Relaxed structures: Pm-3m NbO(100) on P-62m TaN(10-10)

5 cells of NbO(100) on 6 of TaN(10-10), with [011] along [1-213]; the film is strained by +2.9% and −0.7% in the plane and −0.3% along its normal. The learned potential PET-MAD placed the film on the substrate, for up to three pairs of terminations. DFT then relaxed up to 6 Å on each side of the interface, with the rest of the substrate held and the rest of the film rigid, and the same atoms of each slab alone.

The interface (54 N, 45 Nb, 45 O and 54 Ta atoms), relaxed in r2SCAN+rVV10:
198
Lattice="2.905 5.1927 0 -14.5249 5.1927 0 0 0 38.4" pbc="T T F"
N -8.71 4.114 6.736
N -5.805 4.114 6.736
N -2.9 4.114 6.736
N 0.005 4.114 6.736
N -11.615 9.307 6.736
N -8.71 9.307 6.736
Ta -7.258 2.806 7.117
Ta -4.353 2.806 7.117
Ta -1.448 2.806 7.117
Ta 1.457 2.806 7.117
Ta -10.163 7.998 7.117
Ta -7.258 7.998 7.117
Ta 0.001 0.018 8.392
Ta -11.619 5.21 8.392
Ta -8.714 5.21 8.392
Ta -5.809 5.21 8.392
Ta -2.904 5.21 8.392
Ta 0.001 5.21 8.392
N -2.901 2.041 8.481
N 0.004 2.041 8.481
N -11.616 7.234 8.481
N -8.711 7.234 8.481
N -5.806 7.234 8.481
N -2.901 7.234 8.481
Ta -7.261 2.6 9.984
Ta -4.356 2.6 9.984
Ta -1.451 2.6 9.984
Ta 1.454 2.6 9.984
Ta -10.166 7.793 9.984
Ta -7.261 7.793 9.984
N -11.619 4.197 10.186
N -8.714 4.197 10.186
N -5.809 4.197 10.186
N -2.904 4.197 10.186
N 0.001 4.197 10.186
N -11.619 9.389 10.186
N -2.904 1.585 11.213
N 0.001 1.585 11.213
N -11.619 6.778 11.213
N -8.714 6.778 11.213
N -5.809 6.778 11.213
N -2.904 6.778 11.213
Ta -13.072 5.196 11.454
Ta -10.167 5.196 11.454
Ta -7.262 5.196 11.454
Ta -4.357 5.196 11.454
Ta -1.452 5.196 11.454
Ta 1.453 5.196 11.454
Ta -5.81 2.596 12.966
Ta -2.905 2.596 12.966
Ta 0 2.596 12.966
N -11.62 4.636 12.966
N -8.715 4.636 12.966
N -5.81 4.636 12.966
N -2.905 4.636 12.966
N 0 4.636 12.966
Ta -11.62 7.789 12.966
Ta -8.715 7.789 12.966
Ta -5.81 7.789 12.966
N -11.62 9.829 12.966
Ta -13.077 5.19 14.465
Ta -10.164 5.182 14.469
Ta -7.259 5.176 14.48
Ta -4.352 5.18 14.495
Ta -1.454 5.191 14.487
Ta 1.448 5.195 14.476
N -2.913 1.58 14.725
N -0.01 1.575 14.704
N -11.623 6.756 14.691
N -8.708 6.751 14.692
N -5.803 6.754 14.709
N -2.899 6.764 14.723
N -11.623 4.184 15.699
N -8.703 4.187 15.741
N -0.011 4.203 15.743
N -11.626 9.387 15.712
N -5.806 4.185 15.76
N -2.9 4.204 15.799
Ta -1.457 2.596 15.943
Ta 1.45 2.601 15.902
Ta -10.17 7.782 15.884
Ta -7.264 7.782 15.905
Ta -4.354 7.764 15.94
Ta -4.353 2.589 15.967
N -11.6 7.22 17.329
N -8.745 7.192 17.328
N -0.008 2.024 17.354
N -2.908 7.149 17.425
N -5.817 7.212 17.401
N -2.876 1.997 17.458
Ta -11.632 5.188 17.503
Ta 0.023 5.146 17.597
Ta -8.738 5.186 17.583
Ta -5.78 5.172 17.577
Ta 2.882 5.191 17.555
Ta -2.902 5.109 17.702
Ta -7.289 2.701 18.825
Ta -13.025 7.751 18.775
Ta -10.196 7.851 18.773
Ta -7.347 7.851 18.771
Ta -4.347 2.482 18.893
Ta -1.329 2.565 18.893
N -5.752 4.04 19.244
N -8.761 9.304 19.191
N -8.754 4.105 19.341
N 0.106 4.067 19.348
N -11.71 9.367 19.307
N -2.825 3.929 19.479
Nb -8.16 5.744 20.714
Nb 0.036 0.693 20.804
Nb -1.299 4.905 20.787
O -4.897 1.817 21.12
O -0.917 2.686 21.121
Nb -4.029 6.416 21.086
Nb 1.372 3.624 21.181
Nb -5.658 3.925 21.246
Nb -10.893 6.829 21.192
Nb -6.25 8.174 21.177
Nb -9.18 9.249 21.164
Nb -2.962 2.554 21.282
O -6.156 5.939 21.338
O -10.102 4.949 21.368
O -11.188 8.985 21.667
O -0.248 0.81 23.19
O -1.389 4.979 23.159
Nb 0.652 5.444 23.218
O -2.849 2.331 23.316
O 1.163 3.341 23.285
Nb -7.494 3.384 23.318
O -5.464 3.92 23.348
O -12.093 4.372 23.318
Nb -3.392 4.463 23.26
O -8.069 5.426 23.297
Nb -12.762 6.442 23.269
O -3.974 6.491 23.27
O -10.685 6.955 23.336
Nb -8.65 7.452 23.258
O -6.61 7.998 23.314
Nb -0.227 0.773 25.323
O -4.864 1.821 25.347
O -0.805 2.857 25.34
Nb -1.372 4.948 25.332
O -11.275 9.077 25.332
Nb -2.826 2.344 25.367
Nb 1.223 3.366 25.351
Nb -5.461 3.907 25.381
Nb -12.138 4.377 25.353
O -10.105 4.914 25.366
Nb -8.067 5.447 25.364
O -6.026 5.971 25.366
Nb -3.983 6.482 25.366
Nb -10.701 6.982 25.362
Nb -6.607 8.042 25.372
Nb -7.489 3.378 27.383
Nb -3.422 4.416 27.383
Nb 0.645 5.455 27.383
Nb -12.718 6.493 27.383
Nb -8.651 7.532 27.383
O -0.222 0.757 27.453
O -2.846 2.337 27.453
O 1.221 3.376 27.453
O -5.45 3.873 27.453
O -12.142 4.414 27.453
O -1.383 4.911 27.453
O -8.075 5.453 27.453
O -4.008 6.491 27.453
O -10.679 6.988 27.453
O -6.612 8.027 27.453
O -4.869 1.807 29.481
O -0.802 2.845 29.481
O -10.098 4.922 29.481
O -6.031 5.961 29.481
O -11.26 9.076 29.481
Nb -0.23 0.771 29.632
Nb -2.82 2.281 29.645
Nb 1.247 3.32 29.645
Nb -5.459 3.887 29.632
Nb -12.116 4.359 29.645
Nb -1.392 4.925 29.632
Nb -8.049 5.397 29.645
Nb -3.982 6.436 29.645
Nb -10.688 7.003 29.632
Nb -6.621 8.041 29.632
Nb -7.485 3.377 31.526
Nb -3.418 4.415 31.526
Nb 0.649 5.454 31.526
Nb -12.714 6.492 31.526
Nb -8.647 7.531 31.526
O -2.835 2.317 31.648
O 1.232 3.355 31.648
O -12.131 4.394 31.648
O -8.064 5.432 31.648
O -3.997 6.471 31.648
O -0.224 0.757 31.658
O -5.453 3.873 31.658
O -1.386 4.912 31.658
O -10.682 6.989 31.658
O -6.615 8.027 31.658

The strained slab of Pm-3m NbO(100) alone (45 Nb and 45 O atoms), relaxed in r2SCAN+rVV10:
90
Lattice="2.905 5.1927 0 -14.5249 5.1927 0 0 0 25.6" pbc="T T F"
O -4.864 1.754 7.544
O -10.098 4.877 7.546
O -6.03 5.915 7.543
O -11.258 9.029 7.549
O -0.798 2.793 7.551
Nb -0.224 0.713 7.862
Nb -2.831 2.262 7.892
Nb 1.237 3.308 7.89
Nb -5.456 3.828 7.859
Nb -12.123 4.334 7.891
Nb -1.389 4.866 7.863
Nb -8.058 5.379 7.891
Nb -3.994 6.419 7.89
Nb -10.683 6.951 7.862
Nb -6.607 7.99 7.861
Nb -7.482 3.315 9.809
Nb -3.417 4.351 9.814
Nb 0.651 5.389 9.813
Nb -12.711 6.429 9.818
Nb -8.646 7.467 9.814
O -0.218 0.707 9.9
O -2.839 2.272 9.907
O 1.229 3.314 9.906
O -5.446 3.822 9.901
O -12.134 4.352 9.907
O -1.379 4.862 9.901
O -8.066 5.392 9.907
O -4 6.428 9.906
O -10.676 6.939 9.901
O -6.609 7.978 9.9
Nb -0.22 0.716 12.02
O -4.868 1.753 11.954
Nb -2.834 2.265 12.039
O -0.801 2.792 11.958
Nb 1.235 3.298 12.039
Nb -5.449 3.831 12.019
Nb -12.128 4.341 12.039
O -10.098 4.87 11.956
Nb -1.388 4.867 12.019
Nb -8.061 5.378 12.039
O -6.03 5.908 11.956
Nb -3.994 6.413 12.039
Nb -10.684 6.946 12.019
Nb -6.613 7.984 12.019
O -11.26 9.024 11.955
Nb -7.485 3.319 14.034
Nb -3.418 4.358 14.034
Nb 0.649 5.396 14.034
Nb -12.714 6.435 14.034
Nb -8.647 7.473 14.034
O -0.218 0.698 14.104
O -2.842 2.279 14.104
O 1.225 3.317 14.104
O -5.447 3.814 14.104
O -12.138 4.356 14.104
O -1.38 4.852 14.104
O -8.071 5.394 14.104
O -4.004 6.433 14.104
O -10.676 6.929 14.104
O -6.609 7.968 14.104
O -4.865 1.748 16.132
O -0.798 2.787 16.132
O -10.094 4.864 16.132
O -6.027 5.902 16.132
O -11.256 9.018 16.132
Nb -0.226 0.713 16.283
Nb -2.816 2.223 16.296
Nb 1.251 3.261 16.296
Nb -5.455 3.828 16.283
Nb -1.388 4.867 16.283
Nb -8.045 5.338 16.296
Nb -3.978 6.377 16.296
Nb -10.684 6.944 16.283
Nb -6.617 7.982 16.283
Nb -9.207 9.493 16.296
Nb -7.481 3.318 18.177
Nb -3.414 4.357 18.177
Nb 0.653 5.395 18.177
Nb -12.71 6.434 18.177
Nb -8.643 7.472 18.177
O -0.22 0.699 18.309
O -2.831 2.258 18.299
O 1.236 3.296 18.299
O -5.449 3.814 18.309
O -12.127 4.335 18.299
O -1.382 4.853 18.309
O -8.06 5.373 18.299
O -3.993 6.412 18.299
O -10.678 6.93 18.309
O -6.611 7.969 18.309

The interface (54 N, 45 Nb, 45 O and 54 Ta atoms), relaxed in r2SCAN+rVV10:
198
Lattice="2.905 5.1927 0 -14.5249 5.1927 0 0 0 38.4" pbc="T T F"
N -2.9 1.69 6.99
N 0.005 1.691 6.99
Ta -13.072 5.429 7.015
Ta -10.167 5.429 7.015
Ta -7.262 5.429 7.015
Ta -4.357 5.429 7.015
Ta -1.452 5.429 7.015
Ta 1.453 5.429 7.015
N -11.615 6.883 6.99
N -8.71 6.883 6.99
N -5.805 6.883 6.99
N -2.9 6.883 6.99
N -11.618 4.234 7.941
N -8.713 4.234 7.941
N -5.808 4.234 7.941
N -2.903 4.234 7.941
N 0.002 4.234 7.941
N -11.618 9.427 7.941
Ta -7.26 2.652 8.279
Ta -4.355 2.652 8.279
Ta -1.45 2.652 8.279
Ta 1.455 2.652 8.279
Ta -10.165 7.845 8.279
Ta -7.26 7.845 8.279
Ta 0.001 0 9.808
N -2.903 2.042 9.774
N 0.002 2.042 9.774
Ta -11.619 5.192 9.808
Ta -8.714 5.192 9.808
Ta -5.809 5.192 9.808
Ta -2.904 5.192 9.808
Ta 0.001 5.192 9.808
N -11.618 7.235 9.774
N -8.713 7.235 9.774
N -5.808 7.235 9.774
N -2.903 7.235 9.774
Ta -4.357 2.595 11.286
Ta -1.452 2.595 11.286
Ta 1.453 2.595 11.286
Ta -10.167 7.788 11.286
Ta -7.262 7.788 11.286
Ta -4.357 7.788 11.286
N -11.62 4.173 11.564
N -8.715 4.173 11.564
N -5.81 4.173 11.564
N -2.905 4.173 11.564
N 0 4.173 11.564
N -11.62 9.366 11.564
N -2.905 1.577 12.529
N 0 1.577 12.529
N -11.62 6.769 12.529
N -8.715 6.769 12.529
N -5.81 6.769 12.529
N -2.905 6.769 12.529
Ta -13.072 5.193 12.796
Ta -10.167 5.193 12.796
Ta -7.262 5.193 12.796
Ta -4.358 5.193 12.796
Ta -1.453 5.193 12.796
Ta 1.453 5.193 12.796
Ta -5.815 2.582 14.327
Ta -2.914 2.589 14.312
Ta -0.01 2.598 14.293
N -11.605 4.629 14.263
N -8.699 4.616 14.294
N -5.814 4.625 14.304
N -2.916 4.629 14.298
N -0.017 4.635 14.276
Ta -11.617 7.794 14.279
Ta -8.702 7.784 14.293
Ta -5.802 7.77 14.322
N -11.623 9.831 14.258
Ta -13.064 5.199 15.726
Ta 1.444 5.197 15.745
Ta -10.149 5.185 15.767
Ta -7.261 5.169 15.821
Ta -4.365 5.176 15.825
Ta -1.467 5.175 15.793
N -11.614 6.76 16.026
N -2.917 1.56 16.082
N -0.003 1.566 16.053
N -8.689 6.761 16.058
N -5.813 6.759 16.118
N -2.916 6.754 16.111
N 0.003 4.131 16.937
N -11.594 4.161 16.918
N -11.627 9.34 16.873
N -5.815 4.107 17.034
N -2.915 4.128 17.038
N -8.739 4.175 17.078
Ta -10.172 7.821 17.246
Ta -13.056 7.8 17.278
Ta -4.333 2.555 17.375
Ta -1.442 2.555 17.375
Ta -7.273 7.79 17.366
Ta -4.386 7.761 17.447
Ta -14.459 5.293 18.542
Ta -11.679 5.383 18.552
Ta 0.137 5.062 18.713
Ta -5.885 5.216 18.744
Ta -2.777 5.259 18.734
N -5.75 2.063 18.813
N 0.041 2.124 18.834
Ta -8.849 5.401 18.75
N -11.625 7.398 18.765
N -8.767 7.413 18.784
N -2.818 1.948 18.893
N -5.89 7.264 18.917
Nb -10.135 8.308 20.168
Nb -1.741 3.204 20.392
O 0.201 4.036 20.642
Nb -13.323 6.79 20.638
Nb -5.777 2.343 20.838
Nb -8.208 3.667 20.801
Nb -6.945 6.588 20.829
O -8.83 5.696 20.908
Nb 2.18 4.554 21.028
Nb -4.31 4.907 20.957
Nb -10.901 5.119 21.043
Nb -0.396 6.19 21.031
O -3.771 2.956 21.19
O -4.796 6.923 21.264
O -13.046 4.801 21.402
Nb -1.039 1.405 22.946
O 0.983 1.832 22.925
O -1.651 3.4 22.959
O -8.365 3.872 23
Nb -6.343 4.385 23.028
Nb -2.247 5.416 23.044
O -6.919 6.444 23.002
Nb -11.49 7.499 22.986
Nb -7.504 8.467 23.048
O -5.728 2.332 23.051
O 2.344 4.422 23.084
O -4.293 4.927 23.103
O -10.956 5.426 23.114
O -0.19 5.928 23.07
O -9.489 7.944 23.057
Nb 0.955 1.825 25.06
Nb -5.728 2.304 25.107
O -3.694 2.848 25.097
Nb -1.648 3.353 25.1
Nb -8.357 3.872 25.089
O 0.374 3.89 25.098
Nb 2.414 4.405 25.108
O -12.998 4.926 25.092
Nb -4.286 4.917 25.124
Nb -10.961 5.415 25.126
O -8.928 5.942 25.122
Nb -0.224 5.97 25.108
Nb -6.899 6.458 25.109
O -4.868 6.992 25.098
Nb -9.529 8.034 25.108
Nb -1.087 1.289 27.133
Nb -6.316 4.404 27.133
Nb -2.249 5.443 27.133
Nb -11.545 7.52 27.133
Nb -7.478 8.559 27.133
O 0.951 1.783 27.203
O -5.74 2.325 27.202
O -1.673 3.364 27.202
O -8.345 3.861 27.203
O 2.394 4.402 27.202
O -4.278 4.899 27.203
O -10.969 5.441 27.202
O -0.211 5.938 27.203
O -6.902 6.479 27.202
O -9.507 8.015 27.203
O -3.697 2.833 29.231
O 0.37 3.872 29.231
O -12.992 4.91 29.231
O -8.925 5.949 29.231
O -4.859 6.987 29.231
Nb 0.943 1.798 29.382
Nb -5.715 2.269 29.395
Nb -1.648 3.308 29.395
Nb -8.353 3.875 29.382
Nb 2.419 4.346 29.395
Nb -4.286 4.913 29.382
Nb -10.944 5.385 29.395
Nb -0.219 5.952 29.382
Nb -6.877 6.424 29.395
Nb -9.515 8.029 29.382
Nb -1.084 1.288 31.275
Nb -6.313 4.403 31.275
Nb -2.246 5.442 31.275
Nb -11.542 7.519 31.275
Nb -7.475 8.558 31.275
O 0.949 1.784 31.407
O -5.73 2.304 31.397
O -1.663 3.343 31.397
O -8.347 3.861 31.407
O 2.404 4.382 31.397
O -4.28 4.899 31.407
O -10.959 5.42 31.397
O -0.213 5.938 31.407
O -6.892 6.459 31.397
O -9.509 8.015 31.407

The interface (54 N, 45 Nb, 45 O and 54 Ta atoms), relaxed in r2SCAN+rVV10:
198
Lattice="2.905 5.1927 0 -14.5249 5.1927 0 0 0 38.4" pbc="T T F"
Ta -5.803 2.646 6.834
Ta -2.898 2.646 6.834
Ta 0.007 2.646 6.834
Ta -11.613 7.839 6.834
Ta -8.708 7.839 6.834
Ta -5.803 7.839 6.834
N -11.617 4.528 6.971
N -8.712 4.528 6.971
N -5.807 4.528 6.971
N -2.902 4.528 6.971
N 0.003 4.528 6.971
N -11.617 9.721 6.971
Ta -13.069 5.159 8.328
Ta -10.164 5.159 8.328
Ta -7.259 5.159 8.328
Ta -4.354 5.159 8.328
Ta -1.449 5.159 8.328
Ta 1.456 5.159 8.328
N -2.901 1.628 8.554
N 0.004 1.628 8.554
N -11.617 6.821 8.554
N -8.711 6.821 8.554
N -5.806 6.821 8.554
N -2.901 6.821 8.554
N -11.617 4.198 9.639
N -8.712 4.198 9.639
N -5.807 4.198 9.639
N -2.902 4.198 9.639
N 0.003 4.198 9.639
N -11.617 9.39 9.639
Ta -7.26 2.612 9.863
Ta -4.355 2.612 9.863
Ta -1.45 2.612 9.863
Ta 1.455 2.612 9.863
Ta -10.165 7.804 9.863
Ta -7.26 7.804 9.863
Ta 0.002 0.012 11.379
N -2.903 2.032 11.357
N 0.002 2.032 11.357
Ta -11.618 5.205 11.379
Ta -8.713 5.205 11.379
Ta -5.808 5.205 11.379
Ta -2.903 5.205 11.379
Ta 0.002 5.205 11.379
N -11.618 7.225 11.357
N -8.713 7.225 11.357
N -5.808 7.225 11.357
N -2.903 7.225 11.357
Ta -7.262 2.596 12.869
Ta -4.357 2.596 12.869
Ta -1.452 2.596 12.869
Ta 1.452 2.596 12.869
Ta -10.167 7.789 12.869
Ta -7.263 7.789 12.869
N -11.62 4.173 13.137
N -8.715 4.173 13.137
N -5.81 4.173 13.137
N -2.905 4.173 13.137
N 0 4.173 13.137
N -11.62 9.366 13.137
N -2.91 1.575 14.091
N -0.003 1.577 14.087
N -11.617 6.766 14.077
N -8.708 6.763 14.085
N -5.808 6.766 14.099
N -2.909 6.771 14.105
Ta -13.072 5.197 14.352
Ta -10.16 5.194 14.376
Ta -7.255 5.188 14.396
Ta -4.36 5.189 14.399
Ta -1.46 5.195 14.376
Ta 1.447 5.194 14.365
Ta 0.001 2.608 15.848
Ta -11.621 7.808 15.82
Ta -8.711 7.806 15.828
N -11.624 9.84 15.848
Ta -5.818 2.59 15.886
Ta -2.911 2.6 15.854
N -8.702 4.644 15.896
N -5.809 4.633 15.924
N -2.917 4.641 15.888
N -0.008 4.635 15.869
N -11.607 4.653 15.856
Ta -5.797 7.79 15.859
Ta -13.064 5.247 17.299
Ta -7.256 5.241 17.422
Ta -1.456 5.203 17.381
Ta 1.444 5.223 17.355
Ta -10.17 5.286 17.374
Ta -4.353 5.203 17.455
N -2.897 1.572 17.595
N 0.038 1.586 17.593
N -11.623 6.786 17.575
N -8.719 6.814 17.593
N -5.816 6.785 17.635
N -2.949 6.771 17.648
N -2.82 4.225 18.649
N -11.638 9.539 18.626
Ta -1.449 2.602 18.738
N -11.676 4.337 18.685
N -8.732 4.383 18.692
Ta -13.012 7.858 18.748
Ta -10.198 7.931 18.657
Ta -7.291 7.983 18.651
Ta -4.355 2.557 18.77
Ta -7.349 2.664 18.825
N -5.778 4.196 18.812
N -0.05 4.204 18.753
Nb -0.28 0.152 20.427
Nb -1.589 4.903 20.489
Nb -8.66 5.221 20.625
O -12.852 6.036 20.739
Nb -8.995 9.139 20.856
O -7.592 3.244 20.968
Nb -5.543 3.835 20.979
Nb -2.84 2.166 21.107
Nb 0.578 3.347 21.099
Nb -3.952 6.292 21.073
Nb -10.969 6.845 21.084
O 0.474 5.383 21.174
Nb -6.719 7.499 21.161
O -3.455 4.313 21.27
O -8.808 7.116 21.53
O -0.377 0.584 23.145
O 1.097 3.112 23.148
O -5.539 3.677 23.148
Nb -10.209 4.668 23.115
Nb -11.425 8.955 23.067
O -9.362 9.371 23.094
O -2.982 2.181 23.247
Nb -0.96 2.632 23.249
O -1.498 4.752 23.179
O -8.174 5.124 23.157
Nb -6.188 5.679 23.2
O -4.143 6.348 23.178
O -10.887 6.784 23.184
Nb -2.073 6.782 23.159
O -6.682 7.818 23.244
Nb -0.339 0.549 25.223
Nb 1.098 3.156 25.227
Nb -5.58 3.679 25.241
O -3.55 4.202 25.25
Nb -1.507 4.708 25.235
Nb -8.222 5.223 25.232
O 0.525 5.232 25.249
O -12.839 6.276 25.228
Nb -4.116 6.277 25.236
Nb -10.806 6.798 25.224
O -8.78 7.311 25.21
Nb -9.36 9.4 25.201
Nb -2.957 2.122 25.274
O -7.614 3.154 25.256
Nb -6.742 7.805 25.27
O -0.359 0.567 27.336
O -2.964 2.103 27.337
Nb -0.935 2.646 27.266
O 1.103 3.141 27.337
O -5.588 3.683 27.336
Nb -10.231 4.723 27.266
O -1.521 4.721 27.336
O -8.193 5.218 27.337
Nb -6.164 5.762 27.266
O -4.126 6.257 27.337
O -10.817 6.799 27.336
Nb -2.097 6.801 27.266
O -6.75 7.837 27.336
Nb -11.393 8.878 27.266
O -9.355 9.372 27.337
O -7.612 3.152 29.364
O -3.545 4.191 29.364
O 0.522 5.229 29.364
O -12.841 6.268 29.364
O -8.774 7.306 29.364
Nb -0.334 0.511 29.528
Nb -2.972 2.117 29.515
Nb 1.095 3.155 29.515
Nb -5.563 3.627 29.528
Nb -1.496 4.666 29.528
Nb -8.201 5.232 29.515
Nb -4.134 6.271 29.515
Nb -10.792 6.743 29.528
Nb -6.725 7.781 29.528
Nb -9.363 9.387 29.515
Nb -0.932 2.645 31.409
Nb -10.228 4.723 31.409
Nb -6.161 5.761 31.409
Nb -2.094 6.8 31.409
Nb -11.39 8.877 31.409
O -0.349 0.546 31.531
O -2.966 2.103 31.541
O 1.101 3.141 31.541
O -5.578 3.662 31.531
O -1.511 4.701 31.531
O -8.195 5.219 31.541
O -4.128 6.257 31.541
O -10.807 6.778 31.531
O -6.74 7.816 31.531
O -9.357 9.373 31.541
